Relaxed structures: I4/mcm CuAl2(101) on I-42m Cu2CdSnTe4(103)

3 cells of CuAl2(101) on 1 of Cu2CdSnTe4(103), with [010] along [010]; the film is strained by +3.7% and −2.8% in the plane and +0.2% along its normal. The learned potential PET-MAD placed the film on the substrate, for up to three pairs of terminations. DFT then relaxed up to 6 Å on each side of the interface, with the rest of the substrate held and the rest of the film rigid, and the same atoms of each slab alone.

The slab of I-42m Cu2CdSnTe4(103) alone (7 Cd, 14 Cu, 7 Sn and 28 Te atoms), relaxed in r2SCAN+rVV10:
56
Lattice="6.2137 0 0 -3.1068 11.1805 0 0 0 38.4" pbc="T T F"
Te 1.704 10.613 7.473
Te 2.059 6.032 8.121
Cu 3.161 0.994 8.351
Cd 0.623 8.283 8.71
Te 1.32 2.346 9.194
Cu 0.397 4.835 9.464
Sn -3.018 11.078 9.775
Cu 2.873 6.762 10.433
Te -1.6 8.734 10.377
Te 4.584 4.821 10.924
Cd 3.106 2.44 11.424
Te 4.671 0.176 12.054
Cu -0.013 9.332 12.31
Te 1.541 7.305 12.568
Sn 0 5.052 13.179
Te 1.541 2.799 13.79
Cu 0 0.757 14.037
Te -1.541 9.916 14.298
Cd 3.107 7.642 14.895
Te 4.673 5.368 15.492
Cu 3.107 3.347 15.753
Te 4.648 1.305 16
Sn 0 10.232 16.611
Te 1.541 7.979 17.222
Cu 0 5.937 17.469
Te 1.566 3.916 17.73
Cd 0 1.641 18.327
Te -1.541 10.548 18.924
Cu 3.107 8.527 19.185
Te -1.566 6.484 19.432
Sn 3.107 4.231 20.043
Te 4.648 1.978 20.654
Cu 0 11.117 20.901
Te 1.566 9.095 21.162
Cd 0 6.821 21.759
Te 1.566 4.547 22.356
Cu 0 2.526 22.617
Te 1.541 0.484 22.864
Sn 3.107 9.411 23.475
Te -1.566 7.158 24.086
Cu 3.107 5.116 24.333
Te 4.673 3.095 24.594
Cd 3.107 0.821 25.191
Te 1.551 9.723 25.782
Cu -0.01 7.695 26.058
Te 1.562 5.67 26.309
Sn -0.012 3.438 26.918
Te 1.479 1.125 27.473
Cu 2.972 10.305 27.859
Te -1.616 8.284 27.986
Cd 3.134 5.872 28.684
Cu 3.515 1.589 28.826
Te 4.797 3.707 29.286
Sn 0.491 8.535 29.722
Te 1.671 10.944 29.983
Te 1.517 6.409 30.929

The strained slab of I4/mcm CuAl2(101) alone (42 Al and 21 Cu atoms), relaxed in r2SCAN+rVV10:
63
Lattice="6.2137 0 0 -3.1068 11.1805 0 0 0 25.6" pbc="T T F"
Al -0.647 3.315 6.877
Al 2.46 7.041 6.877
Al -0.647 10.768 6.877
Cu 4.216 1.253 7.161
Cu 1.109 4.98 7.161
Cu -1.998 8.707 7.161
Al 2.149 2.689 7.521
Al -0.958 6.416 7.521
Al 2.149 10.142 7.521
Al 0.08 1.319 8.683
Al 3.186 5.045 8.683
Al 0.079 8.772 8.683
Cu 4.216 2.797 9.051
Cu 1.109 6.524 9.051
Cu -1.998 10.251 9.051
Al 3.193 0.523 9.411
Al 0.086 4.25 9.41
Al 3.193 7.977 9.41
Al 2.136 2.865 10.563
Al -0.971 6.591 10.563
Al 2.136 10.318 10.563
Cu 1.112 0.574 10.925
Cu 4.219 4.301 10.925
Cu 1.112 8.028 10.925
Al 5.228 1.987 11.253
Al 2.121 5.714 11.253
Al -0.986 9.441 11.253
Al 3.204 0.611 12.448
Al 0.097 4.338 12.448
Al 3.204 8.065 12.448
Cu 1.107 2.034 12.794
Cu 4.213 5.761 12.794
Cu 1.107 9.487 12.794
Al 3.213 3.454 13.144
Al 0.106 7.18 13.144
Al -3.001 10.907 13.144
Al 5.257 2.111 14.31
Al 2.15 5.837 14.31
Al -0.957 9.564 14.31
Cu 1.131 3.544 14.643
Cu -1.976 7.271 14.643
Cu 1.131 10.998 14.643
Al 2.158 1.241 15.015
Al -0.948 4.968 15.015
Al 2.158 8.695 15.015
Al 3.202 3.597 16.133
Al 0.095 7.324 16.133
Al -3.012 11.051 16.133
Cu 4.251 1.335 16.521
Cu 1.145 5.061 16.521
Cu -1.962 8.788 16.521
Al 0.093 2.824 16.875
Al 3.2 6.551 16.875
Al 0.093 10.277 16.875
Al 2.197 1.474 18.046
Al -0.91 5.201 18.046
Al 2.197 8.928 18.046
Cu 4.253 2.906 18.421
Cu 1.147 6.633 18.421
Cu -1.96 10.36 18.421
Al 5.641 0.853 18.65
Al 2.534 4.58 18.65
Al -0.573 8.307 18.65

The interface (42 Al, 7 Cd, 35 Cu, 7 Sn and 28 Te atoms), relaxed in r2SCAN+rVV10:
119
Lattice="6.2137 0 0 -3.1068 11.1805 0 0 0 50.4" pbc="T T F"
Te 1.472 2.06 6.975
Te -1.427 8.698 7.894
Sn -2.596 11.103 8.218
Te 4.827 4.77 8.618
Cu 3.521 6.879 9.078
Cd 3.135 2.615 9.194
Te 4.58 0.194 9.908
Cu -0.141 9.339 10.046
Te 1.473 7.332 10.442
Sn -0.001 5.025 10.992
Te 1.571 2.794 11.586
Cu -0.007 0.772 11.839
Te -1.559 9.921 12.125
Cd 3.107 7.642 12.712
Te 4.673 5.368 13.309
Cu 3.107 3.347 13.57
Te 4.648 1.305 13.817
Sn 0 10.232 14.428
Te 1.541 7.979 15.039
Cu 0 5.937 15.286
Te 1.566 3.916 15.547
Cd 0 1.641 16.144
Te -1.541 10.548 16.741
Cu 3.107 8.527 17.002
Te -1.566 6.484 17.249
Sn 3.107 4.231 17.86
Te 4.648 1.978 18.471
Cu 0 11.117 18.718
Te 1.566 9.095 18.979
Cd 0 6.821 19.576
Te 1.566 4.547 20.173
Cu 0 2.526 20.434
Te 1.541 0.484 20.681
Sn 3.107 9.411 21.292
Te -1.566 7.158 21.903
Cu 3.107 5.116 22.15
Te 4.673 3.095 22.411
Cd 3.107 0.821 23.008
Te 1.566 9.727 23.605
Cu 0 7.706 23.866
Te 1.541 5.664 24.113
Sn 0 3.411 24.724
Te 1.601 1.216 25.339
Cu 3.186 10.357 25.49
Te -1.577 8.259 25.772
Cd 3.211 5.895 26.387
Te 4.778 3.725 27.217
Cu 3.124 1.792 27.314
Te 1.582 10.935 27.396
Sn 0.238 8.541 27.873
Te 1.411 6.1 28.578
Te 1.613 2.241 29.427
Cu -0.158 4.179 29.598
Te -1.718 9.021 29.814
Cd 5.743 0.285 29.966
Cu 3.026 6.934 30.249
Al -1.364 5.075 31.541
Al 2.381 1.448 31.813
Cu 1.005 3.84 31.804
Al 1.964 8.798 31.808
Cu 4.362 0.049 32.053
Cu -1.875 7.642 32.057
Al 5.219 2.323 32.381
Al 2.154 6.045 32.354
Al -0.778 9.867 32.365
Al 3.211 3.772 33.487
Al -2.84 11.172 33.464
Al 0.177 7.475 33.55
Cu 1.172 2.351 33.768
Cu 4.304 6.058 33.841
Cu 1.24 9.812 33.965
Al 0.18 4.661 34.066
Al 3.342 8.378 34.248
Al 3.39 0.933 34.307
Al 2.204 6.001 35.345
Al 5.394 2.359 35.384
Al -0.88 9.767 35.407
Cu 1.244 0.904 35.704
Cu 4.326 4.606 35.737
Cu 1.218 8.316 35.758
Al 2.208 3.207 36.052
Al -0.9 6.899 36.076
Al 2.266 10.65 36.106
Al 3.319 0.861 37.266
Al 0.212 4.588 37.266
Al 3.319 8.314 37.266
Cu 4.328 3.165 37.612
Cu 1.222 6.892 37.612
Cu -1.885 10.619 37.612
Al 0.221 1.745 37.962
Al 3.328 5.472 37.962
Al 0.221 9.199 37.962
Al 2.265 3.088 39.128
Al -0.842 6.815 39.128
Al 2.265 10.542 39.128
Cu 4.353 1.655 39.461
Cu 1.246 5.381 39.461
Cu -1.861 9.108 39.461
Al 2.273 0.231 39.833
Al -0.833 3.958 39.833
Al 2.273 7.684 39.833
Al 0.21 1.602 40.951
Al 3.317 5.329 40.951
Al 0.21 9.055 40.951
Cu 4.366 0.137 41.339
Cu 1.26 3.864 41.339
Cu -1.847 7.591 41.339
Al 3.315 2.375 41.693
Al 0.208 6.102 41.693
Al 3.315 9.829 41.693
Al -0.795 3.724 42.864
Al 2.312 7.451 42.864
Al -0.795 11.178 42.864
Cu 1.262 2.293 43.239
Cu 4.368 6.02 43.239
Cu 1.262 9.746 43.239
Al 5.756 0.619 43.468
Al 2.649 4.345 43.468
Al -0.458 8.072 43.468

The slab of I-42m Cu2CdSnTe4(103) alone (7 Cd, 14 Cu, 7 Sn and 28 Te atoms), relaxed in r2SCAN+rVV10:
56
Lattice="6.2137 0 0 -3.1068 11.1805 0 0 0 38.4" pbc="T T F"
Te 1.472 2.06 7.473
Te -1.427 8.698 8.391
Sn -2.596 11.103 8.716
Te 4.827 4.77 9.116
Cu 3.521 6.879 9.575
Cd 3.135 2.615 9.691
Te 4.58 0.194 10.406
Cu -0.141 9.339 10.544
Te 1.473 7.332 10.939
Sn -0.001 5.025 11.489
Te 1.571 2.794 12.083
Cu -0.007 0.772 12.337
Te -1.559 9.921 12.623
Cd 3.107 7.642 13.21
Te 4.673 5.368 13.807
Cu 3.107 3.347 14.068
Te 4.648 1.305 14.315
Sn 0 10.232 14.926
Te 1.541 7.979 15.537
Cu 0 5.937 15.784
Te 1.566 3.916 16.044
Cd 0 1.641 16.642
Te -1.541 10.548 17.239
Cu 3.107 8.527 17.5
Te -1.566 6.484 17.747
Sn 3.107 4.231 18.358
Te 4.648 1.978 18.968
Cu 0 11.117 19.215
Te 1.566 9.095 19.476
Cd 0 6.821 20.073
Te 1.566 4.547 20.671
Cu 0 2.526 20.931
Te 1.541 0.484 21.178
Sn 3.107 9.411 21.789
Te -1.566 7.158 22.4
Cu 3.107 5.116 22.647
Te 4.673 3.095 22.908
Cd 3.107 0.821 23.505
Te 1.566 9.727 24.102
Cu 0 7.706 24.363
Te 1.541 5.664 24.61
Sn 0 3.411 25.221
Te 1.543 1.166 25.829
Cu 3.093 10.317 26.081
Te -1.542 8.297 26.348
Cd 3.106 6.026 26.966
Te 4.589 3.641 27.488
Cu 2.867 1.713 27.966
Te 1.497 10.924 27.999
Sn 0.096 8.571 28.616
Cu 0.407 3.652 28.923
Te 1.329 6.11 29.209
Cd 0.59 0.163 29.678
Cu 3.158 7.46 30.055
Te 2.014 2.398 30.273
Te -1.424 9.031 30.914
